Relaxed structures: Pnma Sr2Sn(100) on I-42d CuInS2(103)

2 cells of Sr2Sn(100) on 2 of CuInS2(103), with [010] along [010]; the film is strained by +2.7% and −1.4% in the plane and −1.2% along its normal. The learned potential PET-MAD placed the film on the substrate, for up to three pairs of terminations. DFT then relaxed up to 6 Å on each side of the interface, with the rest of the substrate held and the rest of the film rigid, and the same atoms of each slab alone.

The interface (32 Cu, 32 In, 64 S, 24 Sn and 48 Sr atoms), relaxed in r2SCAN+rVV10:
200
Lattice="5.4971 0 0 0 19.8802 0 0 0 64" pbc="T T F"
S 1.48 9.697 7.59
S 4.228 19.637 7.59
Cu 2.813 1.105 8.375
S 1.555 6.146 8.364
Cu 0.065 11.045 8.375
S 4.303 16.087 8.364
Cu 0.409 8.055 8.711
Cu 3.158 17.995 8.711
In 0.388 4.387 9.392
In 3.136 14.327 9.392
S 1.416 2.138 9.592
S 4.165 12.078 9.592
In 5.398 0.118 9.687
In 2.65 10.058 9.687
S 4.122 8.059 10.093
S 1.374 17.999 10.093
Cu 2.554 6.288 10.399
Cu 5.303 16.228 10.399
S 3.955 4.421 10.931
S 1.206 14.361 10.931
Cu 2.846 2.458 11.396
Cu 0.097 12.398 11.396
S 4.157 0.634 11.816
S 1.408 10.574 11.816
In 5.477 8.569 12.099
In 2.728 18.509 12.099
S 1.538 6.65 12.466
S 4.286 16.59 12.466
In 0 4.74 12.882
In 2.748 14.681 12.882
S 1.374 2.693 13.176
S 4.123 12.633 13.176
Cu 0 0.91 13.649
Cu 2.748 10.85 13.649
S 3.963 8.935 14.033
S 1.215 18.875 14.033
Cu 2.748 7.02 14.416
Cu 0 16.96 14.416
S 4.123 5.238 14.889
S 1.374 15.178 14.889
In 2.748 3.19 15.184
In 0 13.13 15.184
S 4.282 1.275 15.568
S 1.534 11.215 15.568
In 0 9.3 15.951
In 2.748 19.241 15.951
S 1.374 7.253 16.246
S 4.123 17.193 16.246
Cu 0 5.47 16.719
Cu 2.748 15.41 16.719
S 1.215 3.555 17.103
S 3.963 13.495 17.103
Cu 0 1.64 17.486
Cu 2.748 11.58 17.486
S 4.123 9.798 17.959
S 1.374 19.738 17.959
In 2.748 7.75 18.254
In 0 17.69 18.254
S 4.282 5.835 18.638
S 1.534 15.775 18.638
In 2.748 3.92 19.021
In 0 13.86 19.021
S 4.123 1.873 19.316
S 1.374 11.813 19.316
Cu 2.748 0.09 19.789
Cu 0 10.03 19.789
S 1.215 8.115 20.172
S 3.963 18.055 20.172
Cu 0 6.2 20.556
Cu 2.748 16.14 20.556
S 1.374 4.418 21.029
S 4.123 14.358 21.029
In 0 2.37 21.324
In 2.748 12.31 21.324
S 1.534 0.455 21.707
S 4.282 10.395 21.707
In 2.748 8.48 22.091
In 0 18.42 22.091
S 4.123 6.433 22.386
S 1.374 16.373 22.386
Cu 2.748 4.65 22.859
Cu 0 14.59 22.859
S 3.963 2.735 23.242
S 1.215 12.675 23.242
Cu 2.748 0.82 23.626
Cu 0 10.76 23.626
S 1.374 8.978 24.099
S 4.123 18.918 24.099
In 0 6.93 24.394
In 2.748 16.87 24.394
S 1.534 5.015 24.777
S 4.282 14.955 24.777
In 0 3.1 25.161
In 2.748 13.04 25.161
S 1.374 1.053 25.456
S 4.123 10.993 25.456
Cu 2.748 9.21 25.929
Cu 0 19.15 25.929
S 1.144 17.201 26.236
S 3.956 7.264 26.284
Cu 2.716 5.359 26.762
Cu 5.438 15.301 26.76
S 1.372 13.526 27.15
S 4.126 3.567 27.183
In 2.652 1.573 27.546
In 0.013 11.486 27.469
S 1.564 9.568 27.827
S 4.145 19.499 27.757
In 0.157 7.53 28.063
In 2.664 17.533 28.151
S 4.029 15.528 28.556
S 1.475 5.553 28.718
Cu 0.05 3.775 28.988
Cu 2.753 13.681 28.982
S 1.169 1.839 29.529
S 4.142 11.907 29.467
Cu 2.897 9.96 29.619
Cu 5.266 0.014 29.695
S 4.168 8.067 29.935
S 0.947 17.887 29.869
S 1.306 14.295 30.697
S 4.117 4.089 30.777
In 2.779 6.231 30.89
In 4.88 16.083 30.869
In 0.193 12.203 31.527
S 3.995 0.197 31.635
In 2.594 2.282 31.642
S 2.134 10.55 31.642
Sr 0.151 8.729 32.227
Sr 1.303 19.008 32.309
Sr 0.256 4.871 32.966
Sr 1.44 14.898 33.39
Sn 2.945 6.916 33.846
Sn 4.174 16.826 33.861
Sn 1.263 2.1 34.282
Sr 2.974 10.356 34.386
Sn 0.147 12.008 34.401
Sr 3.966 0.341 34.542
Sr 3.372 4.169 35.964
Sr 3.749 14.092 36.116
Sr 0.522 7.813 36.21
Sr 1.039 17.747 36.255
Sr 0.85 1.725 37.458
Sr 0.797 11.632 37.483
Sn 0.818 4.936 38.236
Sn 3.569 9.909 38.23
Sn 0.818 14.877 38.236
Sn 3.569 19.85 38.23
Sr 3.565 6.691 38.975
Sr 3.565 16.631 38.975
Sr 3.57 2.842 40.141
Sr 3.57 12.782 40.141
Sr 0.822 9.068 40.468
Sr 0.822 19.008 40.468
Sr 0.822 5.216 41.637
Sr 0.822 15.156 41.637
Sn 0.822 1.999 42.383
Sn 3.568 6.967 42.368
Sn 0.822 11.939 42.383
Sn 3.568 16.907 42.368
Sr 3.572 0.246 43.114
Sr 3.572 10.186 43.114
Sr 3.567 4.095 44.284
Sr 3.567 14.036 44.284
Sr 0.818 7.811 44.609
Sr 0.818 17.751 44.609
Sr 0.818 1.72 45.775
Sr 0.818 11.66 45.775
Sn 0.818 4.936 46.52
Sn 3.569 9.909 46.513
Sn 0.818 14.877 46.52
Sn 3.569 19.85 46.513
Sr 3.565 6.691 47.259
Sr 3.565 16.631 47.259
Sr 3.57 2.842 48.424
Sr 3.57 12.782 48.424
Sr 0.822 9.068 48.752
Sr 0.822 19.008 48.752
Sr 0.822 5.216 49.921
Sr 0.822 15.156 49.921
Sn 0.822 1.999 50.667
Sn 3.568 6.967 50.652
Sn 0.822 11.939 50.667
Sn 3.568 16.907 50.652
Sr 3.572 0.246 51.398
Sr 3.572 10.186 51.398
Sr 3.573 4.13 52.618
Sr 3.573 14.07 52.618
Sr 0.826 7.767 53.036
Sr 0.826 17.707 53.036
Sr 0.823 1.599 54.036
Sr 0.823 11.539 54.036
Sn 3.573 9.92 54.707
Sn 3.573 19.86 54.707
Sn 0.821 4.846 55.192
Sn 0.821 14.787 55.192
Sr 3.569 6.94 55.901
Sr 3.569 16.88 55.901
Sr 3.568 2.898 56.459
Sr 3.568 12.838 56.459

The strained slab of Pnma Sr2Sn(100) alone (24 Sn and 48 Sr atoms), relaxed in r2SCAN+rVV10:
72
Lattice="5.4971 0 0 0 19.8802 0 0 0 38.4" pbc="T T F"
Sr 0.827 9.01 7.206
Sr 0.829 18.95 7.206
Sr 0.827 4.99 7.734
Sr 0.829 14.931 7.736
Sn 3.575 7.074 8.458
Sn 3.577 17.014 8.459
Sn 0.828 1.987 8.953
Sn 0.827 11.927 8.954
Sr 3.576 0.366 9.609
Sr 3.575 10.306 9.609
Sr 3.578 4.153 10.573
Sr 3.578 14.091 10.573
Sr 0.829 7.773 11.022
Sr 0.827 17.713 11.022
Sr 0.826 1.741 12.267
Sr 0.826 11.681 12.267
Sn 0.823 4.941 12.98
Sn 3.574 9.914 12.974
Sn 0.823 14.881 12.98
Sn 3.574 19.854 12.974
Sr 3.571 6.695 13.719
Sr 3.571 16.635 13.719
Sr 3.576 2.846 14.884
Sr 3.576 12.786 14.884
Sr 0.828 9.072 15.212
Sr 0.828 19.012 15.212
Sr 0.827 5.22 16.381
Sr 0.827 15.16 16.381
Sn 0.828 2.003 17.127
Sn 3.574 6.972 17.112
Sn 0.828 11.944 17.127
Sn 3.574 16.912 17.112
Sr 3.577 0.25 17.858
Sr 3.577 10.19 17.858
Sr 3.573 4.1 19.028
Sr 3.573 14.04 19.028
Sr 0.824 7.815 19.354
Sr 0.824 17.755 19.354
Sr 0.824 1.724 20.518
Sr 0.824 11.664 20.518
Sn 0.823 4.941 21.264
Sn 3.574 9.914 21.257
Sn 0.823 14.881 21.264
Sn 3.574 19.854 21.257
Sr 3.571 6.695 22.003
Sr 3.571 16.635 22.003
Sr 3.576 2.846 23.168
Sr 3.576 12.786 23.168
Sr 0.828 9.072 23.496
Sr 0.828 19.012 23.496
Sr 0.827 5.22 24.665
Sr 0.827 15.16 24.665
Sn 0.828 2.003 25.411
Sn 3.574 6.972 25.396
Sn 0.828 11.944 25.411
Sn 3.574 16.912 25.396
Sr 3.577 0.25 26.142
Sr 3.577 10.19 26.142
Sr 3.578 4.134 27.363
Sr 3.578 14.074 27.363
Sr 0.832 7.772 27.78
Sr 0.832 17.712 27.78
Sr 0.829 1.603 28.78
Sr 0.829 11.543 28.78
Sn 3.579 9.924 29.451
Sn 3.579 19.864 29.451
Sn 0.827 4.851 29.936
Sn 0.827 14.791 29.936
Sr 3.574 6.944 30.645
Sr 3.574 16.884 30.645
Sr 3.574 2.903 31.203
Sr 3.574 12.843 31.203

The interface (32 Cu, 32 In, 64 S, 24 Sn and 48 Sr atoms), relaxed in r2SCAN+rVV10:
200
Lattice="5.4971 0 0 0 19.8802 0 0 0 64" pbc="T T F"
S 1.615 1.602 7.645
S 4.363 11.542 7.645
S 4.259 7.577 8.459
S 1.511 17.517 8.459
In 3.168 9.812 8.595
In 0.419 19.752 8.595
S 4.051 3.594 9.347
S 1.302 13.534 9.347
In 3.095 5.795 9.574
In 0.346 15.735 9.574
Cu 2.523 1.773 9.671
Cu 5.271 11.713 9.671
S 1.226 9.82 10.149
S 3.974 19.76 10.149
Cu 5.376 7.92 10.441
Cu 2.628 17.86 10.441
S 1.232 6.123 11.101
S 3.981 16.063 11.101
In 5.492 3.933 11.301
In 2.744 13.873 11.301
S 1.545 2.067 11.738
S 4.294 12.007 11.738
In 5.454 0.182 12.111
In 2.705 10.123 12.111
S 4.119 8.098 12.387
S 1.37 18.038 12.387
Cu 2.752 6.288 12.838
Cu 0.004 16.229 12.838
S 3.963 4.375 13.258
S 1.215 14.316 13.258
Cu 2.748 2.46 13.642
Cu 0 12.4 13.642
S 4.123 0.678 14.115
S 1.374 10.618 14.115
In 0 8.57 14.409
In 2.748 18.511 14.409
S 1.534 6.655 14.793
S 4.282 16.595 14.793
In 0 4.74 15.177
In 2.748 14.681 15.177
S 1.374 2.693 15.472
S 4.123 12.633 15.472
Cu 0 0.91 15.944
Cu 2.748 10.85 15.944
S 3.963 8.935 16.328
S 1.215 18.875 16.328
Cu 2.748 7.02 16.712
Cu 0 16.96 16.712
S 4.123 5.238 17.185
S 1.374 15.178 17.185
In 2.748 3.19 17.479
In 0 13.13 17.479
S 4.282 1.275 17.863
S 1.534 11.215 17.863
In 0 9.3 18.247
In 2.748 19.241 18.247
S 1.374 7.253 18.541
S 4.123 17.193 18.541
Cu 0 5.47 19.014
Cu 2.748 15.41 19.014
S 1.215 3.555 19.398
S 3.963 13.495 19.398
Cu 0 1.64 19.782
Cu 2.748 11.58 19.782
S 4.123 9.798 20.255
S 1.374 19.738 20.255
In 2.748 7.75 20.549
In 0 17.69 20.549
S 4.282 5.835 20.933
S 1.534 15.775 20.933
In 2.748 3.92 21.317
In 0 13.86 21.317
S 4.123 1.873 21.611
S 1.374 11.813 21.611
Cu 2.748 0.09 22.084
Cu 0 10.03 22.084
S 1.215 8.115 22.468
S 3.963 18.055 22.468
Cu 0 6.2 22.852
Cu 2.748 16.14 22.852
S 1.374 4.418 23.325
S 4.123 14.358 23.325
In 0 2.37 23.619
In 2.748 12.31 23.619
S 1.534 0.455 24.003
S 4.282 10.395 24.003
In 2.748 8.48 24.387
In 0 18.42 24.387
S 4.123 6.433 24.681
S 1.374 16.373 24.681
Cu 2.748 4.65 25.154
Cu 0 14.59 25.154
S 3.963 2.735 25.538
S 1.215 12.675 25.538
Cu 2.748 0.82 25.922
Cu 0 10.76 25.922
S 1.374 8.978 26.394
S 4.123 18.918 26.394
In 5.35 6.989 26.806
In 2.627 16.951 26.786
S 1.429 5.071 26.932
S 4.293 15.068 27.075
In 2.907 13.033 27.311
In 0.039 3.11 27.416
S 1.298 0.981 27.663
S 4.14 10.923 27.726
Cu 2.757 9.063 28.205
Cu 5.403 19.12 28.303
Cu 2.541 5.601 28.782
S 4.045 7.32 28.816
S 1.187 17.28 28.851
Cu 4.921 15.847 29.079
S 3.926 3.692 29.164
S 1.622 13.45 29.393
In 2.688 1.655 29.595
In 0.192 11.319 29.595
S 4.22 19.637 30.237
S 1.911 9.724 30.266
Cu 3.577 13.755 30.506
S 1.342 5.721 30.822
In 2.362 18.163 31.004
S 3.886 15.946 31.091
S 0.999 2.142 31.295
Sr 4.063 5.531 31.372
S 4.802 12.352 31.767
Sr 1.026 15.02 31.773
Cu 0.267 0.031 31.936
In 0.854 8.028 31.887
Cu 1.038 4.182 32.479
Cu 3.933 8.45 32.611
Sr 2.167 11.41 32.698
Sr 2.644 1.551 33.424
Sn 1.442 18.349 33.733
Sr 4.233 16.65 34.037
Sn 4.891 13.41 34.385
Sn 5.155 3.379 34.482
Sn 2.28 8.585 34.479
Sr 5.116 6.634 34.781
Sr 4.976 10.366 35.877
Sr 5.141 0.529 36.013
Sr 2.353 4.285 36.249
Sr 2.111 13.983 36.207
Sr 2.211 17.95 37.267
Sr 2.243 8.035 37.652
Sn 2.236 1.295 38.149
Sn 4.987 6.268 38.143
Sn 2.236 11.235 38.149
Sn 4.987 16.208 38.143
Sr 4.983 3.049 38.888
Sr 4.983 12.989 38.888
Sr 4.988 9.14 40.054
Sr 4.988 19.081 40.054
Sr 2.24 5.426 40.381
Sr 2.24 15.366 40.381
Sr 2.24 1.574 41.55
Sr 2.24 11.514 41.55
Sn 4.986 3.326 42.281
Sn 2.24 8.298 42.296
Sn 4.986 13.266 42.281
Sn 2.24 18.238 42.296
Sr 4.99 6.544 43.027
Sr 4.99 16.484 43.027
Sr 4.985 0.454 44.197
Sr 4.985 10.394 44.197
Sr 2.236 4.169 44.523
Sr 2.236 14.109 44.523
Sr 2.236 8.018 45.688
Sr 2.236 17.959 45.688
Sn 2.236 1.295 46.433
Sn 4.987 6.268 46.426
Sn 2.236 11.235 46.433
Sn 4.987 16.208 46.426
Sr 4.983 3.049 47.172
Sr 4.983 12.989 47.172
Sr 4.988 9.14 48.337
Sr 4.988 19.081 48.337
Sr 2.24 5.426 48.664
Sr 2.24 15.366 48.664
Sr 2.24 1.574 49.834
Sr 2.24 11.514 49.834
Sn 4.986 3.326 50.565
Sn 2.24 8.298 50.58
Sn 4.986 13.266 50.565
Sn 2.24 18.238 50.58
Sr 4.99 6.544 51.311
Sr 4.99 16.484 51.311
Sr 4.99 0.488 52.532
Sr 4.99 10.428 52.532
Sr 2.244 4.126 52.949
Sr 2.244 14.066 52.949
Sr 2.241 7.897 53.949
Sr 2.241 17.837 53.949
Sn 4.991 6.278 54.62
Sn 4.991 16.219 54.62
Sn 2.239 1.205 55.105
Sn 2.239 11.145 55.105
Sr 4.987 3.298 55.814
Sr 4.987 13.238 55.814
Sr 4.986 9.197 56.372
Sr 4.986 19.137 56.372
